Relaxed structures from a DFT study of Mn substituting for Al at the metastable form of the coincidence interface of RuAl(110) with O-terminated α-quartz SiO2(0001)

They can include metastable forms and reference structures, such as a clean host or a free molecule. Learned potentials proposed many of the starting structures, and made any amorphous part.

A slab (Al65MnO72Ru66Si30, net moment 7.4 μB), relaxed in r2SCAN with the first 38 atoms held:
234
Lattice="0 8.4365 0 -14.9137 0 0 0 0 36.83" pbc="T T F"
Si -7.109 1.477 15.143
Si -12.149 1.539 15.18
Si -4.589 5.694 15.153
Si -9.642 5.775 15.157
Si -14.53 5.957 15.245
Si -2.191 1.655 15.305
O -5.841 2.028 15.995
O -3.254 6.054 16.011
O -13.243 0.809 16.136
O -10.845 1.827 16.102
O -10.687 4.999 16.139
O -5.65 5.104 16.231
O -13.221 6.101 16.18
O -8.434 6.204 16.172
O -8.008 0.705 16.287
O -0.905 1.721 16.315
O -3.345 1.263 16.419
O -0.666 5.483 16.441
Al -2.251 5.518 17.443
Al -5.066 1.272 17.483
Al -14.29 1.354 17.501
Ru -9.938 3.483 17.603
Ru -6.444 3.463 17.618
Al -10.987 1.09 17.748
Al -8.128 5.328 17.744
Al -11.145 5.762 17.732
Ru -9.379 7.643 17.661
Ru -12.75 7.711 17.687
Ru -3.587 7.673 17.713
Al -8.199 1.656 17.82
Ru -0.695 3.489 17.815
Al -14.022 5.457 17.786
Ru -6.732 7.784 17.778
Al -2.129 1.328 17.915
Ru -3.637 3.45 17.902
Al -5.231 5.747 17.865
Ru -0.716 7.587 17.907
Ru -12.616 3.34 17.99
O -3.821 2.892 6.539
O -10.696 7.763 6.499
O -8.731 2.829 6.588
O -1.264 7.032 6.573
O -6.329 7.068 6.593
O -13.501 3.03 6.668
O -4.758 2.113 7.599
O -12.023 5.124 7.56
O -2.284 6.343 7.617
O -9.629 2.009 7.651
O -7.225 6.28 7.683
O -12.546 6.459 7.765
Si -13.15 3.914 7.93
Si -11.301 7.563 7.981
Si -8.737 3.276 8.14
Si -3.821 3.35 8.089
Si -6.302 7.539 8.138
Si -1.307 7.548 8.105
O -1.893 0.548 8.483
O -12.093 0.377 8.633
O -4.468 4.714 8.588
O -6.962 0.453 8.654
O -9.456 4.585 8.673
O -14.402 4.665 8.665
O -12.457 2.997 9.1
O -7.486 2.982 9.124
O -2.607 3.001 9.09
O -10.189 7.081 9.074
O -5.051 7.221 9.112
O -0.148 7.215 9.168
Si -12.057 1.571 9.706
Si -2.03 1.615 9.683
Si -4.547 5.823 9.748
Si -6.997 1.594 9.787
Si -14.495 5.815 9.77
Si -9.589 5.758 9.76
O -10.56 1.695 10.328
O -0.614 1.91 10.382
O -8.134 6.03 10.435
O -5.544 1.827 10.462
O -13.072 6.062 10.488
O -3.117 6.085 10.458
O -3.047 1.03 10.809
O -8.039 1.141 10.942
O -13.062 1.203 10.947
O -5.604 5.308 10.861
O -0.61 5.371 10.948
O -10.581 5.279 10.956
Si -9.539 1.323 11.506
Si -4.471 1.254 11.524
Si -7.06 5.505 11.523
Si -14.528 1.446 11.556
Si -12.03 5.561 11.597
Si -2.06 5.598 11.58
O -4.973 8.287 12.148
O -7.489 4.095 12.197
O -2.527 4.18 12.2
O -9.95 8.375 12.235
O -0.193 0.1 12.255
O -12.524 4.218 12.346
O -9.568 2.526 12.597
O -4.301 2.311 12.748
O -14.515 2.57 12.732
O -6.953 6.622 12.694
O -11.963 6.725 12.719
O -2.001 6.704 12.778
Si -8.537 3.542 13.298
Si -3.448 3.535 13.342
Si -5.948 7.715 13.303
Si -10.984 7.83 13.34
Si -13.544 3.64 13.443
Si -1.098 7.883 13.409
O -6.798 0.495 13.923
O -11.863 0.619 13.9
O -4.43 4.652 13.942
O -9.295 4.821 13.919
O -14.431 4.823 14.111
O -2.047 0.528 14.164
O -7.825 2.78 14.526
O -5.09 7.087 14.512
O -2.517 3.05 14.593
O -10.2 7.173 14.586
O -0.129 7.316 14.581
O -12.749 2.947 14.667
Ru -6.612 1.346 19.706
Ru -12.63 1.457 19.654
Ru -3.616 5.537 19.72
Ru -9.619 5.59 19.741
Ru -0.626 1.335 19.805
Ru -9.634 1.36 19.78
Ru -3.715 1.395 19.789
Al -8.133 3.476 19.765
Ru -12.594 5.537 19.766
Ru -6.674 5.599 19.783
Ru -0.725 5.641 19.752
Al -11.117 7.683 19.752
Al -5.125 7.683 19.805
Al -14.215 3.523 19.941
Al -10.999 3.501 19.916
Al -5.223 3.501 19.858
Al -2.12 3.45 19.904
Al -14.034 7.692 19.857
Al -8.156 7.698 19.858
Al -2.239 7.737 19.883
Al -8.108 1.346 21.876
Al -14.083 1.365 21.928
Al -11.139 1.381 21.886
Al -5.172 1.374 21.916
Al -2.176 1.358 21.905
Ru -12.61 3.482 21.937
Ru -9.584 3.465 21.94
Ru -6.667 3.482 21.917
Ru -3.666 3.469 21.935
Al -14.116 5.592 21.904
Al -11.098 5.574 21.9
Al -8.154 5.606 21.902
Al -5.13 5.576 21.877
Al -2.184 5.59 21.927
Ru -12.589 7.691 21.891
Ru -9.649 7.702 21.901
Ru -6.628 7.687 21.913
Ru -3.677 7.694 21.929
Ru -0.678 7.693 21.923
Ru -0.695 3.474 21.989
Ru -12.608 1.358 24.023
Ru -9.629 1.373 24.002
Ru -6.641 1.372 24.018
Ru -3.656 1.362 24.032
Ru -0.693 1.374 24.034
Al -11.119 3.478 24.037
Al -5.144 3.468 24.036
Ru -12.614 5.591 24.012
Ru -9.622 5.577 24.025
Ru -6.63 5.572 24.008
Ru -3.67 5.588 24.035
Ru -0.689 5.576 24.033
Al -14.115 7.694 24.01
Al -11.128 7.69 24.011
Al -8.139 7.692 23.991
Al -5.147 7.696 24.027
Al -2.163 7.689 24.041
Al -14.084 3.473 24.07
Al -8.123 3.476 24.061
Al -2.199 3.477 24.083
Al -14.114 1.372 26.114
Al -11.123 1.383 26.091
Al -8.125 1.352 26.065
Al -5.146 1.366 26.128
Al -14.107 5.579 26.103
Al -11.13 5.569 26.085
Al -8.089 5.593 26.095
Al -5.17 5.576 26.135
Ru -9.676 7.688 26.124
Ru -6.632 7.691 26.101
Ru -3.655 7.697 26.139
Al -2.18 1.368 26.174
Ru -12.585 3.475 26.18
Ru -9.563 3.483 26.211
Ru -6.662 3.465 26.201
Ru -3.69 3.469 26.179
Ru -0.686 3.474 26.172
Al -2.191 5.58 26.17
Ru -12.616 7.696 26.152
Ru -0.67 7.693 26.157
Al -8.17 7.725 28.049
Ru -9.652 1.331 28.191
Ru -6.668 1.353 28.236
Al -14.1 3.476 28.207
Al -2.162 3.482 28.2
Ru -9.658 5.64 28.193
Al -14.063 7.697 28.233
Mn -11.216 7.702 28.25
Al -5.125 7.655 28.178
Al -2.205 7.684 28.187
Ru -12.585 1.385 28.282
Al -10.982 3.481 28.279
Al -5.228 3.491 28.302
Ru -12.572 5.575 28.262
Ru -6.679 5.636 28.337
Ru -3.711 5.553 28.308
Ru -0.631 5.612 28.322
Ru -0.648 1.336 28.35
Ru -3.716 1.387 28.38
Ru -8.074 3.49 28.429
Al -2.19 5.574 30.137
Al -5.273 0.926 30.24
Al -2.163 1.368 30.177
Al -8.211 1.551 30.23
Ru -6.993 7.554 30.158
Ru -9.522 7.706 30.237
Ru -11.012 1.336 30.277
Al -14.04 1.711 30.293
Ru -12.369 3.495 30.313
Al -8.347 5.244 30.294
Al -14.04 5.272 30.266
Ru -11.023 5.679 30.271

A slab (Al65MnO72Ru66Si30, net moment 6.7 μB), relaxed in r2SCAN with the first 38 atoms held:
234
Lattice="0 8.4365 0 -14.9137 0 0 0 0 36.83" pbc="T T F"
Si -7.109 1.477 15.143
Si -12.149 1.539 15.18
Si -4.589 5.694 15.153
Si -9.642 5.775 15.157
Si -14.53 5.957 15.245
Si -2.191 1.655 15.305
O -5.841 2.028 15.995
O -3.254 6.054 16.011
O -13.243 0.809 16.136
O -10.845 1.827 16.102
O -10.687 4.999 16.139
O -5.65 5.104 16.231
O -13.221 6.101 16.18
O -8.434 6.204 16.172
O -8.008 0.705 16.287
O -0.905 1.721 16.315
O -3.345 1.263 16.419
O -0.666 5.483 16.441
Al -2.251 5.518 17.443
Al -5.066 1.272 17.483
Al -14.29 1.354 17.501
Ru -9.938 3.483 17.603
Ru -6.444 3.463 17.618
Al -10.987 1.09 17.748
Al -8.128 5.328 17.744
Al -11.145 5.762 17.732
Ru -9.379 7.643 17.661
Ru -12.75 7.711 17.687
Ru -3.587 7.673 17.713
Al -8.199 1.656 17.82
Ru -0.695 3.489 17.815
Al -14.022 5.457 17.786
Ru -6.732 7.784 17.778
Al -2.129 1.328 17.915
Ru -3.637 3.45 17.902
Al -5.231 5.747 17.865
Ru -0.716 7.587 17.907
Ru -12.616 3.34 17.99
O -3.821 2.892 6.539
O -10.696 7.763 6.499
O -8.73 2.831 6.587
O -1.264 7.032 6.573
O -6.33 7.068 6.593
O -13.499 3.031 6.667
O -9.629 2.011 7.65
O -4.758 2.113 7.599
O -12.021 5.124 7.564
O -2.284 6.342 7.618
O -7.226 6.279 7.683
O -12.546 6.458 7.764
Si -13.149 3.914 7.931
Si -11.302 7.564 7.981
Si -8.736 3.277 8.14
Si -3.821 3.35 8.089
Si -6.302 7.538 8.138
Si -1.307 7.548 8.105
O -1.893 0.548 8.483
O -12.093 0.377 8.633
O -4.468 4.713 8.589
O -6.962 0.452 8.654
O -9.454 4.586 8.673
O -14.401 4.665 8.665
O -12.458 2.996 9.101
O -7.485 2.982 9.123
O -2.606 3.001 9.09
O -10.189 7.081 9.075
O -5.051 7.221 9.111
O -0.147 7.215 9.167
Si -12.057 1.57 9.707
Si -2.03 1.615 9.683
Si -4.547 5.823 9.748
Si -6.997 1.594 9.787
Si -14.495 5.814 9.769
Si -9.589 5.758 9.759
O -10.559 1.694 10.328
O -0.613 1.909 10.382
O -8.134 6.031 10.435
O -5.543 1.826 10.461
O -13.072 6.061 10.487
O -3.117 6.085 10.458
O -3.046 1.03 10.809
O -8.038 1.141 10.942
O -13.062 1.202 10.948
O -5.605 5.308 10.86
O -0.61 5.37 10.947
O -10.581 5.279 10.955
Si -9.539 1.323 11.506
Si -4.471 1.254 11.524
Si -7.06 5.506 11.523
Si -14.528 1.446 11.557
Si -12.03 5.561 11.596
Si -2.06 5.598 11.58
O -4.973 8.287 12.148
O -7.489 4.095 12.196
O -2.527 4.18 12.199
O -9.948 8.375 12.235
O -0.193 0.1 12.255
O -12.524 4.218 12.346
O -9.568 2.526 12.596
O -4.301 2.311 12.748
O -14.515 2.57 12.732
O -6.953 6.621 12.694
O -11.962 6.725 12.718
O -2 6.704 12.778
Si -8.537 3.542 13.297
Si -3.448 3.535 13.341
Si -5.948 7.715 13.303
Si -10.984 7.83 13.34
Si -13.544 3.64 13.443
Si -1.098 7.883 13.409
O -6.798 0.495 13.923
O -11.862 0.619 13.9
O -4.43 4.652 13.942
O -9.295 4.821 13.919
O -14.431 4.823 14.111
O -2.048 0.527 14.164
O -7.825 2.78 14.526
O -5.089 7.087 14.512
O -2.517 3.05 14.593
O -10.2 7.173 14.587
O -0.129 7.316 14.581
O -12.749 2.947 14.667
Ru -6.612 1.346 19.708
Ru -12.629 1.456 19.653
Ru -3.617 5.54 19.722
Ru -9.619 5.591 19.741
Ru -0.626 1.334 19.805
Ru -9.634 1.36 19.781
Ru -3.716 1.393 19.79
Al -8.133 3.476 19.764
Ru -12.593 5.539 19.766
Ru -6.674 5.599 19.784
Ru -0.725 5.642 19.752
Al -11.115 7.683 19.753
Al -5.128 7.683 19.806
Al -14.217 3.523 19.936
Al -10.998 3.502 19.913
Al -5.219 3.501 19.856
Al -2.124 3.451 19.901
Al -14.035 7.692 19.859
Al -8.156 7.698 19.86
Al -2.237 7.737 19.886
Al -8.11 1.347 21.879
Al -14.084 1.367 21.927
Al -11.136 1.378 21.888
Al -5.173 1.374 21.919
Al -2.176 1.358 21.906
Ru -12.609 3.482 21.925
Ru -9.586 3.465 21.934
Ru -6.663 3.482 21.912
Ru -3.667 3.47 21.937
Al -14.118 5.59 21.902
Al -11.095 5.577 21.901
Al -8.156 5.604 21.905
Al -5.131 5.576 21.88
Al -2.184 5.592 21.927
Ru -12.591 7.691 21.896
Ru -9.648 7.702 21.906
Ru -6.63 7.687 21.918
Ru -3.678 7.694 21.929
Ru -0.673 7.694 21.931
Ru -0.7 3.474 21.982
Ru -12.608 1.369 24.016
Ru -9.627 1.383 24.011
Ru -6.642 1.367 24.023
Ru -3.657 1.364 24.034
Ru -0.694 1.368 24.034
Al -14.099 3.473 24.048
Al -11.123 3.477 24.018
Al -8.106 3.475 24.041
Al -5.15 3.469 24.037
Ru -12.615 5.579 24.003
Ru -9.621 5.565 24.035
Ru -6.631 5.577 24.011
Ru -3.67 5.586 24.036
Ru -0.69 5.582 24.034
Al -14.096 7.694 24.033
Al -11.129 7.69 24.019
Al -8.151 7.691 24.003
Al -5.144 7.695 24.029
Al -2.17 7.689 24.04
Al -2.194 3.477 24.083
Al -8.126 1.347 26.078
Al -14.11 1.367 26.111
Al -11.13 1.365 26.086
Al -5.148 1.37 26.133
Al -14.1 5.584 26.103
Al -11.143 5.589 26.08
Al -8.089 5.598 26.106
Al -5.17 5.573 26.138
Ru -9.659 7.688 26.128
Ru -6.626 7.692 26.104
Ru -3.658 7.697 26.145
Al -2.18 1.372 26.174
Ru -12.566 3.475 26.167
Ru -9.581 3.483 26.207
Ru -6.676 3.466 26.203
Ru -3.692 3.47 26.175
Ru -0.677 3.475 26.166
Al -2.192 5.576 26.172
Ru -12.625 7.697 26.156
Ru -0.685 7.693 26.153
Al -8.151 7.724 28.054
Ru -9.673 1.344 28.212
Ru -6.672 1.363 28.239
Al -14.082 3.475 28.193
Mn -11.016 3.484 28.213
Al -2.164 3.484 28.192
Ru -9.683 5.632 28.202
Al -14.095 7.698 28.221
Al -5.125 7.656 28.189
Al -2.198 7.685 28.192
Ru -0.641 1.347 28.346
Ru -12.583 1.406 28.277
Al -5.232 3.493 28.302
Ru -12.573 5.551 28.265
Ru -6.675 5.629 28.338
Ru -3.706 5.554 28.312
Ru -0.624 5.604 28.32
Al -11.239 7.705 28.281
Ru -3.709 1.391 28.381
Ru -8.143 3.491 28.398
Al -2.177 5.57 30.138
Al -5.268 0.94 30.235
Al -2.151 1.378 30.176
Al -8.213 1.53 30.23
Ru -6.974 7.562 30.162
Ru -9.538 7.697 30.228
Ru -11.06 1.265 30.289
Al -14.037 1.728 30.293
Ru -12.332 3.49 30.301
Al -14.039 5.242 30.269
Al -8.353 5.261 30.286
Ru -11.054 5.718 30.284

A slab (Al65MnO72Ru66Si30, net moment 9.5 μB), relaxed in r2SCAN with the first 38 atoms held:
234
Lattice="0 8.4365 0 -14.9137 0 0 0 0 36.83" pbc="T T F"
Si -7.109 1.477 15.143
Si -12.149 1.539 15.18
Si -4.589 5.694 15.153
Si -9.642 5.775 15.157
Si -14.53 5.957 15.245
Si -2.191 1.655 15.305
O -5.841 2.028 15.995
O -3.254 6.054 16.011
O -13.243 0.809 16.136
O -10.845 1.827 16.102
O -10.687 4.999 16.139
O -5.65 5.104 16.231
O -13.221 6.101 16.18
O -8.434 6.204 16.172
O -8.008 0.705 16.287
O -0.905 1.721 16.315
O -3.345 1.263 16.419
O -0.666 5.483 16.441
Al -2.251 5.518 17.443
Al -5.066 1.272 17.483
Al -14.29 1.354 17.501
Ru -9.938 3.483 17.603
Ru -6.444 3.463 17.618
Al -10.987 1.09 17.748
Al -8.128 5.328 17.744
Al -11.145 5.762 17.732
Ru -9.379 7.643 17.661
Ru -12.75 7.711 17.687
Ru -3.587 7.673 17.713
Al -8.199 1.656 17.82
Ru -0.695 3.489 17.815
Al -14.022 5.457 17.786
Ru -6.732 7.784 17.778
Al -2.129 1.328 17.915
Ru -3.637 3.45 17.902
Al -5.231 5.747 17.865
Ru -0.716 7.587 17.907
Ru -12.616 3.34 17.99
O -3.821 2.892 6.539
O -10.694 7.765 6.498
O -8.729 2.831 6.587
O -1.263 7.031 6.573
O -6.329 7.068 6.592
O -13.499 3.032 6.667
O -9.627 2.01 7.65
O -4.758 2.113 7.599
O -12.02 5.124 7.565
O -2.283 6.342 7.617
O -7.225 6.28 7.683
O -12.545 6.459 7.763
Si -13.148 3.914 7.93
Si -11.3 7.564 7.98
Si -8.736 3.277 8.14
Si -3.82 3.35 8.088
Si -6.301 7.539 8.137
Si -1.307 7.548 8.105
O -1.893 0.547 8.483
O -12.092 0.378 8.632
O -4.467 4.714 8.588
O -6.961 0.453 8.654
O -9.455 4.585 8.674
O -14.401 4.665 8.664
O -12.458 2.996 9.101
O -7.484 2.983 9.123
O -2.606 3.001 9.09
O -10.188 7.081 9.073
O -5.051 7.221 9.111
O -0.147 7.215 9.167
Si -12.056 1.571 9.706
Si -2.03 1.614 9.683
Si -4.546 5.823 9.748
Si -6.997 1.594 9.786
Si -14.495 5.814 9.769
Si -9.588 5.758 9.759
O -10.559 1.694 10.328
O -0.613 1.909 10.381
O -8.133 6.031 10.434
O -5.543 1.827 10.461
O -13.072 6.06 10.487
O -3.117 6.085 10.458
O -3.046 1.03 10.809
O -8.038 1.142 10.941
O -13.061 1.202 10.947
O -5.604 5.308 10.86
O -0.61 5.37 10.946
O -10.58 5.281 10.956
Si -9.538 1.324 11.506
Si -4.47 1.254 11.524
Si -7.06 5.506 11.522
Si -14.528 1.447 11.556
Si -12.029 5.562 11.597
Si -2.06 5.598 11.579
O -4.973 8.287 12.148
O -7.488 4.095 12.196
O -2.527 4.18 12.199
O -9.947 8.375 12.236
O -0.192 0.101 12.256
O -12.521 4.22 12.348
O -9.568 2.527 12.596
O -4.3 2.311 12.748
O -14.514 2.572 12.73
O -6.953 6.622 12.693
O -11.963 6.727 12.716
O -1.999 6.704 12.777
Si -8.537 3.542 13.297
Si -3.447 3.535 13.341
Si -5.948 7.715 13.303
Si -10.984 7.831 13.339
Si -13.544 3.641 13.443
Si -1.097 7.883 13.409
O -6.798 0.495 13.923
O -11.862 0.62 13.9
O -4.43 4.652 13.943
O -9.294 4.821 13.919
O -14.431 4.824 14.111
O -2.048 0.527 14.164
O -7.825 2.78 14.525
O -5.089 7.087 14.511
O -2.516 3.05 14.593
O -10.201 7.172 14.586
O -0.129 7.316 14.582
O -12.75 2.947 14.667
Ru -6.613 1.347 19.708
Ru -12.629 1.454 19.654
Ru -3.617 5.541 19.72
Ru -9.618 5.591 19.741
Ru -0.627 1.335 19.805
Ru -9.633 1.36 19.781
Ru -3.715 1.392 19.79
Al -8.133 3.476 19.764
Ru -12.594 5.538 19.767
Ru -6.674 5.599 19.784
Ru -0.726 5.641 19.751
Al -11.116 7.683 19.752
Al -5.127 7.685 19.807
Al -14.215 3.522 19.937
Al -10.999 3.501 19.915
Al -5.22 3.5 19.858
Al -2.124 3.45 19.9
Al -14.036 7.692 19.858
Al -8.156 7.698 19.86
Al -2.236 7.737 19.886
Al -8.11 1.348 21.878
Al -14.083 1.366 21.924
Al -11.138 1.379 21.883
Al -5.173 1.374 21.916
Al -2.175 1.357 21.904
Ru -12.611 3.482 21.932
Ru -9.587 3.464 21.94
Ru -6.667 3.483 21.917
Ru -3.664 3.469 21.934
Al -14.118 5.591 21.902
Al -11.096 5.575 21.897
Al -8.157 5.604 21.905
Al -5.13 5.576 21.877
Al -2.183 5.592 21.925
Ru -12.591 7.69 21.893
Ru -9.648 7.702 21.905
Ru -6.631 7.687 21.917
Ru -3.677 7.694 21.928
Ru -0.673 7.694 21.931
Ru -0.696 3.474 21.985
Ru -12.609 1.367 24.01
Ru -9.632 1.372 24.003
Ru -6.643 1.365 24.021
Ru -3.655 1.365 24.029
Ru -0.69 1.37 24.032
Al -11.118 3.478 24.031
Al -5.149 3.47 24.03
Ru -12.614 5.582 24
Ru -9.624 5.581 24.028
Ru -6.632 5.581 24.01
Ru -3.669 5.587 24.032
Ru -0.689 5.582 24.033
Al -14.095 7.694 24.035
Al -11.136 7.692 24.015
Al -8.146 7.693 24.004
Al -5.141 7.697 24.025
Al -2.171 7.691 24.044
Al -14.091 3.475 24.065
Al -8.124 3.476 24.06
Al -2.194 3.477 24.081
Al -14.108 1.365 26.114
Al -11.135 1.375 26.081
Al -8.128 1.357 26.066
Al -5.143 1.365 26.117
Al -14.099 5.585 26.103
Al -11.143 5.579 26.077
Al -8.093 5.587 26.097
Al -5.165 5.58 26.125
Ru -9.645 7.69 26.145
Ru -6.652 7.693 26.136
Ru -3.671 7.698 26.148
Al -2.181 1.369 26.167
Ru -12.586 3.475 26.163
Ru -9.577 3.481 26.213
Ru -6.658 3.465 26.197
Ru -3.692 3.471 26.172
Ru -0.685 3.475 26.169
Al -2.197 5.58 26.17
Ru -12.612 7.696 26.153
Ru -0.684 7.692 26.152
Mn -8.159 7.702 28.121
Ru -9.655 1.337 28.174
Ru -6.663 1.351 28.207
Al -14.087 3.473 28.198
Al -2.166 3.486 28.194
Ru -9.675 5.618 28.175
Al -14.08 7.697 28.213
Al -5.131 7.654 28.216
Al -2.2 7.684 28.187
Ru -0.655 1.342 28.343
Ru -12.591 1.387 28.285
Al -11.017 3.47 28.275
Al -5.21 3.49 28.299
Ru -12.581 5.566 28.27
Ru -6.668 5.626 28.293
Ru -3.718 5.557 28.311
Ru -0.635 5.606 28.316
Al -11.218 7.703 28.294
Ru -3.714 1.39 28.368
Ru -8.078 3.49 28.405
Al -2.187 5.572 30.136
Al -5.269 0.997 30.22
Al -2.164 1.378 30.176
Al -8.208 1.507 30.211
Al -8.31 5.325 30.246
Ru -6.969 7.602 30.2
Ru -11.034 1.312 30.273
Al -14.055 1.712 30.291
Ru -12.375 3.484 30.332
Al -14.051 5.256 30.268
Ru -11.053 5.676 30.268
Ru -9.569 7.69 30.278

A slab (Al65MnO72Ru66Si30, net moment 7.4 μB), relaxed in r2SCAN with the first 38 atoms held:
234
Lattice="0 8.4365 0 -14.9137 0 0 0 0 36.83" pbc="T T F"
Si -7.109 1.477 15.143
Si -12.149 1.539 15.18
Si -4.589 5.694 15.153
Si -9.642 5.775 15.157
Si -14.53 5.957 15.245
Si -2.191 1.655 15.305
O -5.841 2.028 15.995
O -3.254 6.054 16.011
O -13.243 0.809 16.136
O -10.845 1.827 16.102
O -10.687 4.999 16.139
O -5.65 5.104 16.231
O -13.221 6.101 16.18
O -8.434 6.204 16.172
O -8.008 0.705 16.287
O -0.905 1.721 16.315
O -3.345 1.263 16.419
O -0.666 5.483 16.441
Al -2.251 5.518 17.443
Al -5.066 1.272 17.483
Al -14.29 1.354 17.501
Ru -9.938 3.483 17.603
Ru -6.444 3.463 17.618
Al -10.987 1.09 17.748
Al -8.128 5.328 17.744
Al -11.145 5.762 17.732
Ru -9.379 7.643 17.661
Ru -12.75 7.711 17.687
Ru -3.587 7.673 17.713
Al -8.199 1.656 17.82
Ru -0.695 3.489 17.815
Al -14.022 5.457 17.786
Ru -6.732 7.784 17.778
Al -2.129 1.328 17.915
Ru -3.637 3.45 17.902
Al -5.231 5.747 17.865
Ru -0.716 7.587 17.907
Ru -12.616 3.34 17.99
O -3.822 2.891 6.54
O -10.695 7.764 6.5
O -8.731 2.83 6.587
O -1.263 7.032 6.573
O -6.331 7.067 6.593
O -13.501 3.032 6.667
O -4.758 2.113 7.601
O -12.021 5.123 7.565
O -2.284 6.344 7.617
O -9.629 2.01 7.65
O -7.225 6.279 7.683
O -12.546 6.458 7.764
Si -13.149 3.914 7.931
Si -11.302 7.563 7.981
Si -8.737 3.277 8.14
Si -3.82 3.35 8.089
Si -6.302 7.538 8.137
Si -1.307 7.549 8.105
O -1.892 0.549 8.483
O -12.094 0.377 8.633
O -4.467 4.714 8.588
O -6.963 0.452 8.654
O -9.454 4.585 8.672
O -14.401 4.665 8.666
O -12.458 2.996 9.101
O -7.485 2.982 9.123
O -2.606 3.002 9.09
O -10.19 7.08 9.075
O -5.051 7.221 9.111
O -0.147 7.215 9.167
Si -12.057 1.57 9.707
Si -2.029 1.615 9.683
Si -4.547 5.823 9.748
Si -6.997 1.593 9.786
Si -14.495 5.815 9.77
Si -9.589 5.758 9.759
O -10.56 1.694 10.328
O -0.614 1.91 10.382
O -8.135 6.031 10.436
O -5.543 1.826 10.461
O -13.072 6.062 10.488
O -3.117 6.085 10.458
O -3.046 1.03 10.808
O -8.038 1.142 10.942
O -13.062 1.203 10.948
O -5.605 5.308 10.86
O -0.61 5.371 10.948
O -10.582 5.278 10.955
Si -9.539 1.324 11.506
Si -4.47 1.254 11.524
Si -7.06 5.506 11.523
Si -14.528 1.446 11.557
Si -12.03 5.561 11.596
Si -2.06 5.599 11.58
O -4.973 8.287 12.148
O -7.488 4.095 12.197
O -2.527 4.18 12.199
O -9.948 8.375 12.236
O -0.193 0.1 12.255
O -12.525 4.218 12.346
O -9.568 2.527 12.596
O -4.301 2.311 12.747
O -14.515 2.569 12.733
O -6.952 6.622 12.694
O -11.962 6.725 12.718
O -2.001 6.704 12.778
Si -8.537 3.542 13.297
Si -3.448 3.535 13.341
Si -5.947 7.715 13.303
Si -10.984 7.83 13.34
Si -13.545 3.64 13.443
Si -1.098 7.883 13.409
O -6.798 0.495 13.923
O -11.863 0.619 13.9
O -4.43 4.652 13.943
O -9.295 4.822 13.919
O -14.431 4.823 14.111
O -2.048 0.527 14.165
O -7.826 2.78 14.526
O -5.089 7.087 14.512
O -2.517 3.05 14.592
O -10.2 7.173 14.587
O -0.129 7.316 14.581
O -12.748 2.947 14.667
Ru -6.612 1.346 19.708
Ru -12.63 1.457 19.653
Ru -3.616 5.538 19.72
Ru -9.619 5.591 19.741
Ru -0.626 1.335 19.805
Ru -9.634 1.36 19.781
Ru -3.716 1.394 19.788
Al -8.133 3.476 19.764
Ru -12.594 5.538 19.767
Ru -6.674 5.6 19.784
Ru -0.725 5.642 19.752
Al -11.118 7.683 19.753
Al -5.126 7.683 19.805
Al -14.215 3.523 19.939
Al -10.999 3.502 19.915
Al -5.224 3.501 19.857
Al -2.12 3.451 19.904
Al -14.035 7.692 19.859
Al -8.156 7.698 19.857
Al -2.235 7.737 19.887
Al -8.109 1.347 21.877
Al -14.084 1.366 21.928
Al -11.137 1.379 21.884
Al -5.174 1.374 21.916
Al -2.176 1.359 21.905
Ru -12.609 3.482 21.933
Ru -9.584 3.465 21.937
Ru -6.669 3.483 21.918
Ru -3.671 3.47 21.931
Al -14.118 5.591 21.904
Al -11.096 5.576 21.897
Al -8.156 5.605 21.903
Al -5.131 5.577 21.877
Al -2.183 5.59 21.927
Ru -12.591 7.691 21.898
Ru -9.648 7.703 21.903
Ru -6.631 7.687 21.913
Ru -3.677 7.694 21.928
Ru -0.672 7.694 21.934
Ru -0.694 3.474 21.986
Ru -12.605 1.371 24.016
Ru -9.629 1.376 24.001
Ru -6.644 1.372 24.021
Ru -3.658 1.36 24.03
Ru -0.691 1.378 24.039
Al -11.116 3.478 24.032
Al -5.144 3.469 24.036
Ru -12.611 5.578 24.004
Ru -9.623 5.575 24.024
Ru -6.633 5.571 24.008
Ru -3.672 5.591 24.033
Ru -0.688 5.573 24.039
Al -14.096 7.694 24.037
Al -11.13 7.691 24.016
Al -8.144 7.691 24
Al -5.151 7.696 24.024
Al -2.163 7.689 24.04
Al -14.085 3.474 24.065
Al -8.126 3.476 24.062
Al -2.211 3.477 24.066
Al -14.106 1.361 26.115
Al -11.121 1.379 26.085
Al -8.131 1.354 26.075
Al -5.145 1.37 26.128
Al -14.097 5.589 26.106
Al -11.132 5.574 26.081
Al -8.094 5.592 26.102
Al -5.168 5.572 26.133
Ru -9.659 7.688 26.117
Ru -6.627 7.691 26.103
Ru -3.661 7.696 26.134
Al -2.185 1.369 26.165
Ru -12.606 3.474 26.197
Ru -9.579 3.484 26.209
Ru -6.664 3.465 26.195
Ru -3.681 3.47 26.178
Ru -0.674 3.473 26.173
Al -2.196 5.578 26.164
Ru -12.611 7.697 26.15
Ru -0.687 7.692 26.162
Al -8.166 7.725 28.051
Ru -9.66 1.346 28.212
Ru -6.66 1.352 28.234
Al -2.147 3.482 28.205
Ru -12.578 5.566 28.249
Ru -9.666 5.626 28.208
Al -14.07 7.697 28.213
Al -5.116 7.656 28.181
Al -2.22 7.684 28.186
Ru -0.649 1.342 28.321
Ru -12.587 1.391 28.261
Mn -14.108 3.478 28.255
Al -11.007 3.481 28.284
Al -5.234 3.488 28.297
Ru -3.707 5.548 28.309
Ru -6.664 5.637 28.336
Ru -0.633 5.608 28.294
Al -11.211 7.704 28.276
Ru -3.706 1.392 28.378
Ru -8.089 3.491 28.414
Al -2.168 5.591 30.132
Al -5.259 0.929 30.234
Al -2.141 1.351 30.173
Al -8.2 1.536 30.227
Ru -6.975 7.557 30.154
Ru -9.527 7.697 30.239
Ru -11.049 1.277 30.282
Al -14.047 1.716 30.273
Ru -12.372 3.492 30.326
Al -14.046 5.261 30.252
Al -8.332 5.253 30.289
Ru -11.044 5.712 30.278
